Relaxed structures from a DFT study of C on Si's site next to a vacancy of N in Si3N4 (P63/m)

They can include metastable forms, forms that only their symmetry keeps from distorting, and reference structures, such as a clean host or a free molecule. Many lattices were held, and may come from another functional. Learned potentials proposed many of the starting structures, and made any amorphous part.

A supercell with the defect (1 C, 47 N and 35 Si atoms, net moment 1 μB), relaxed in HSE06:
83
Lattice="3.8027 -6.5865 -5.8122 3.8027 6.5865 -5.8122 7.6055 0 5.8122" pbc="T T T"
N 6.264 -1.968 -9.458
N 10.044 -0.21 -9.448
N 6.574 2.173 -9.37
Si 5.404 -1.523 -8
Si 10.036 -1.158 -8.003
N 8.978 1.945 -7.988
Si 7.407 2.643 -7.886
Si 7.815 -2.674 -6.539
N 6.223 -1.982 -6.538
N 10.008 -0.224 -6.54
Si 5.215 1.125 -6.499
Si 9.776 1.498 -6.528
N 6.713 2.038 -6.355
N 5.169 -4.625 -5.075
N 3.773 -2.22 -5.057
N 8.614 -2.175 -5.076
N 11.422 -2.199 -5.114
Si 5.368 -1.561 -5.082
Si 13.014 -1.514 -5.09
Si 10.03 -1.171 -5.086
N 5.169 0.151 -5.084
N 12.812 0.214 -5.073
N 8.838 1.9 -5.087
C 7.417 2.208 -5.085
N 4.949 4.4 -5.095
Si 6.438 5.404 -5.092
Si 3.573 -3.934 -5.045
N 6.721 2.042 -3.811
Si 5.219 1.128 -3.671
N 11.365 2.196 -3.664
Si 4.069 3.921 -3.657
N 9.949 4.604 -3.668
Si 6.021 -5.078 -3.63
N 7.605 -4.383 -3.619
N 10.407 -4.397 -3.649
Si 7.797 -2.669 -3.62
N 6.197 -1.993 -3.619
N 2.4 -0.204 -3.632
N 9.996 -0.225 -3.631
Si 12.765 1.163 -3.614
Si 9.78 1.497 -3.648
N 3.851 2.199 -3.644
Si 7.432 2.653 -2.287
N 7.606 4.378 -2.272
Si 11.205 -3.916 -2.176
N 8.583 -2.161 -2.154
N 11.41 -2.198 -2.182
Si 5.362 -1.523 -2.165
Si 2.399 -1.152 -2.179
Si 10.016 -1.166 -2.17
N 5.224 0.21 -2.194
N 12.818 0.208 -2.166
N 9.006 1.963 -2.183
N 4.834 4.409 -2.179
Si 9.197 5.074 -2.187
N 3.767 -2.214 -2.081
N 6.61 2.189 -0.802
Si 8.962 -5.421 -0.716
N 7.558 -4.389 -0.692
N 10.379 -4.411 -0.714
Si 7.748 -2.662 -0.704
N 6.131 -1.996 -0.692
N 2.426 -0.207 -0.731
N 10.006 -0.208 -0.724
Si 5.2 1.177 -0.749
Si 2.217 1.514 -0.717
Si 9.854 1.522 -0.732
N 3.805 2.202 -0.73
N 11.457 2.199 -0.73
Si 11.661 3.924 -0.716
N 10.054 4.621 -0.728
N 8.584 -2.156 0.727
Si 5.205 -1.491 0.727
Si 10.008 -1.159 0.73
N 5.254 0.26 0.715
N 9.01 1.976 0.719
Si 7.414 2.669 0.687
Si 7.754 -2.664 2.161
Si 5.196 1.177 2.177
Si 9.847 1.529 2.181
N 8.592 -2.164 3.608
N 5.211 0.218 3.637
N 8.992 1.968 3.635

A supercell with the defect (1 C, 47 N and 35 Si atoms, net moment 1 μB), relaxed in PBEsol:
83
Lattice="3.8027 -6.5865 -5.8122 3.8027 6.5865 -5.8122 7.6055 0 5.8122" pbc="T T T"
N 6.275 -1.976 -9.457
N 10.054 -0.206 -9.452
N 6.559 2.175 -9.367
Si 5.411 -1.535 -8
Si 10.043 -1.145 -8.001
N 8.967 1.949 -7.992
Si 7.392 2.645 -7.885
Si 7.83 -2.679 -6.539
N 6.232 -1.993 -6.538
N 10.01 -0.208 -6.538
Si 5.209 1.117 -6.5
Si 9.771 1.517 -6.526
N 6.706 2.044 -6.347
N 5.158 -4.619 -5.075
N 3.772 -2.218 -5.056
N 8.627 -2.173 -5.076
N 11.422 -2.197 -5.114
Si 5.375 -1.576 -5.082
Si 13.02 -1.526 -5.088
Si 10.038 -1.157 -5.085
N 5.167 0.14 -5.086
N 12.808 0.203 -5.073
N 8.827 1.938 -5.088
C 7.404 2.216 -5.087
N 4.97 4.396 -5.096
Si 6.463 5.393 -5.091
Si 3.558 -3.932 -5.043
N 6.714 2.049 -3.821
Si 5.213 1.12 -3.673
Si 9.775 1.517 -3.652
N 11.366 2.199 -3.668
Si 4.085 3.92 -3.659
N 9.95 4.586 -3.67
Si 6.015 -5.072 -3.632
N 7.606 -4.388 -3.62
N 10.393 -4.399 -3.649
Si 7.812 -2.674 -3.62
N 6.204 -2.008 -3.619
N 2.407 -0.191 -3.631
N 9.997 -0.208 -3.631
Si 12.756 1.154 -3.615
N 3.852 2.199 -3.643
Si 7.415 2.656 -2.288
N 7.606 4.38 -2.272
Si 11.19 -3.915 -2.175
N 8.592 -2.154 -2.153
N 11.41 -2.196 -2.184
Si 5.368 -1.537 -2.165
Si 10.023 -1.151 -2.169
Si 2.406 -1.14 -2.179
N 5.228 0.198 -2.197
N 12.817 0.198 -2.167
N 8.997 1.976 -2.183
N 4.847 4.409 -2.178
Si 9.204 5.06 -2.185
N 3.767 -2.213 -2.076
N 6.597 2.186 -0.803
Si 8.955 -5.431 -0.716
N 7.56 -4.387 -0.693
N 10.365 -4.41 -0.712
Si 7.759 -2.66 -0.704
N 6.132 -2.016 -0.689
N 2.436 -0.202 -0.725
N 10.012 -0.193 -0.723
Si 5.192 1.16 -0.747
Si 2.21 1.52 -0.715
Si 9.849 1.538 -0.733
N 3.805 2.197 -0.728
N 11.459 2.201 -0.733
Si 11.677 3.924 -0.715
N 10.065 4.612 -0.725
N 8.595 -2.147 0.726
Si 5.192 -1.523 0.727
Si 10.017 -1.145 0.731
N 5.255 0.236 0.714
N 9.003 1.989 0.719
Si 7.399 2.67 0.686
Si 7.764 -2.662 2.159
Si 5.188 1.159 2.175
Si 9.842 1.543 2.182
N 8.601 -2.157 3.605
N 5.211 0.205 3.638
N 8.983 1.974 3.636

A supercell with the defect (1 C, 47 N and 35 Si atoms, net moment 1 μB), relaxed in RPBE:
83
Lattice="3.8027 -6.5865 -5.8122 3.8027 6.5865 -5.8122 7.6055 0 5.8122" pbc="T T T"
N 6.278 -1.97 -9.458
N 10.053 -0.21 -9.452
N 6.562 2.173 -9.369
Si 5.412 -1.532 -8
Si 10.041 -1.147 -8.001
N 8.967 1.942 -7.994
Si 7.395 2.643 -7.888
Si 7.827 -2.678 -6.538
N 6.231 -1.99 -6.538
N 10.008 -0.21 -6.538
Si 5.211 1.119 -6.5
Si 9.772 1.514 -6.528
N 6.705 2.046 -6.354
N 5.157 -4.628 -5.076
N 3.771 -2.219 -5.056
N 8.622 -2.17 -5.076
N 11.422 -2.197 -5.114
Si 5.374 -1.573 -5.082
Si 13.021 -1.523 -5.088
Si 10.035 -1.159 -5.084
N 5.169 0.142 -5.086
N 12.813 0.205 -5.073
N 8.832 1.933 -5.088
C 7.407 2.235 -5.087
N 4.972 4.395 -5.096
Si 6.468 5.389 -5.091
Si 3.561 -3.935 -5.044
N 6.713 2.051 -3.814
Si 5.215 1.122 -3.672
Si 9.775 1.515 -3.651
N 11.367 2.199 -3.667
Si 4.084 3.921 -3.659
N 9.945 4.586 -3.671
Si 6.017 -5.078 -3.634
N 7.607 -4.389 -3.621
N 10.398 -4.402 -3.649
Si 7.808 -2.673 -3.62
N 6.202 -2.006 -3.619
N 2.403 -0.193 -3.631
N 9.994 -0.21 -3.631
Si 12.759 1.155 -3.616
N 3.851 2.199 -3.642
Si 7.418 2.655 -2.285
N 7.606 4.379 -2.272
Si 11.193 -3.917 -2.175
N 11.41 -2.196 -2.185
N 8.586 -2.149 -2.153
Si 5.367 -1.536 -2.165
Si 10.02 -1.153 -2.17
Si 2.403 -1.142 -2.179
N 5.234 0.198 -2.197
N 12.822 0.2 -2.167
N 8.997 1.971 -2.182
N 4.843 4.412 -2.177
Si 9.204 5.062 -2.185
N 3.765 -2.214 -2.075
N 6.601 2.184 -0.801
Si 8.958 -5.43 -0.717
N 7.561 -4.387 -0.695
N 10.369 -4.412 -0.713
Si 7.754 -2.658 -0.704
N 6.127 -2.017 -0.689
N 2.434 -0.206 -0.724
N 10.008 -0.195 -0.723
Si 5.196 1.16 -0.747
Si 2.211 1.515 -0.715
Si 9.849 1.535 -0.732
N 3.806 2.195 -0.728
N 11.458 2.201 -0.733
Si 11.676 3.926 -0.715
N 10.066 4.617 -0.725
N 8.587 -2.141 0.726
Si 5.185 -1.522 0.727
Si 10.013 -1.147 0.73
N 5.263 0.236 0.714
N 9.003 1.984 0.719
Si 7.402 2.669 0.687
Si 7.759 -2.659 2.159
Si 5.192 1.159 2.175
Si 9.842 1.539 2.182
N 8.595 -2.152 3.604
N 5.218 0.206 3.638
N 8.983 1.967 3.637

A supercell with the defect (1 C, 47 N and 35 Si atoms, net moment 1 μB), relaxed in r2SCAN:
83
Lattice="3.8027 -6.5865 -5.8122 3.8027 6.5865 -5.8122 7.6055 0 5.8122" pbc="T T T"
N 6.266 -1.965 -9.457
N 10.044 -0.213 -9.446
N 6.573 2.175 -9.371
Si 5.405 -1.521 -7.999
Si 10.035 -1.159 -8.001
N 8.978 1.943 -7.99
Si 7.409 2.643 -7.89
Si 7.814 -2.675 -6.539
N 6.223 -1.982 -6.538
N 10.008 -0.224 -6.539
Si 5.214 1.126 -6.5
Si 9.777 1.497 -6.529
N 6.711 2.042 -6.361
N 5.169 -4.629 -5.075
N 3.773 -2.219 -5.06
N 8.614 -2.175 -5.077
N 11.423 -2.198 -5.111
Si 5.369 -1.559 -5.083
Si 13.015 -1.512 -5.088
Si 10.029 -1.171 -5.085
N 5.169 0.153 -5.085
N 12.812 0.215 -5.074
N 8.842 1.902 -5.087
C 7.417 2.222 -5.087
N 4.95 4.396 -5.095
Si 6.438 5.399 -5.091
Si 3.575 -3.934 -5.045
N 6.718 2.047 -3.807
Si 5.218 1.129 -3.671
N 11.366 2.196 -3.662
Si 4.068 3.92 -3.656
N 9.948 4.602 -3.667
Si 6.021 -5.082 -3.631
N 7.605 -4.385 -3.621
N 10.407 -4.396 -3.648
Si 7.796 -2.67 -3.621
N 6.196 -1.994 -3.62
N 2.399 -0.206 -3.632
N 9.996 -0.225 -3.63
Si 12.767 1.164 -3.615
Si 9.781 1.497 -3.647
N 3.848 2.198 -3.642
Si 7.433 2.654 -2.284
N 7.607 4.379 -2.265
Si 11.206 -3.917 -2.175
N 8.581 -2.16 -2.155
N 11.411 -2.197 -2.183
Si 5.362 -1.523 -2.166
Si 2.398 -1.154 -2.18
Si 10.014 -1.166 -2.169
N 5.226 0.21 -2.195
N 12.818 0.208 -2.167
N 9.006 1.963 -2.183
N 4.834 4.407 -2.179
Si 9.198 5.076 -2.185
N 3.768 -2.214 -2.088
N 6.611 2.189 -0.801
Si 8.964 -5.42 -0.716
N 7.559 -4.389 -0.694
N 10.378 -4.41 -0.713
Si 7.747 -2.662 -0.705
N 6.13 -1.998 -0.693
N 2.427 -0.21 -0.731
N 10.005 -0.209 -0.723
Si 5.202 1.176 -0.748
Si 2.216 1.51 -0.718
Si 9.852 1.52 -0.732
N 3.805 2.2 -0.729
N 11.455 2.199 -0.729
Si 11.66 3.923 -0.716
N 10.056 4.623 -0.726
N 8.582 -2.155 0.727
Si 5.206 -1.493 0.727
Si 10.007 -1.16 0.73
N 5.259 0.258 0.715
N 9.009 1.976 0.718
Si 7.415 2.669 0.688
Si 7.753 -2.664 2.161
Si 5.198 1.176 2.176
Si 9.845 1.526 2.181
N 8.592 -2.164 3.607
N 5.214 0.218 3.636
N 8.992 1.965 3.635
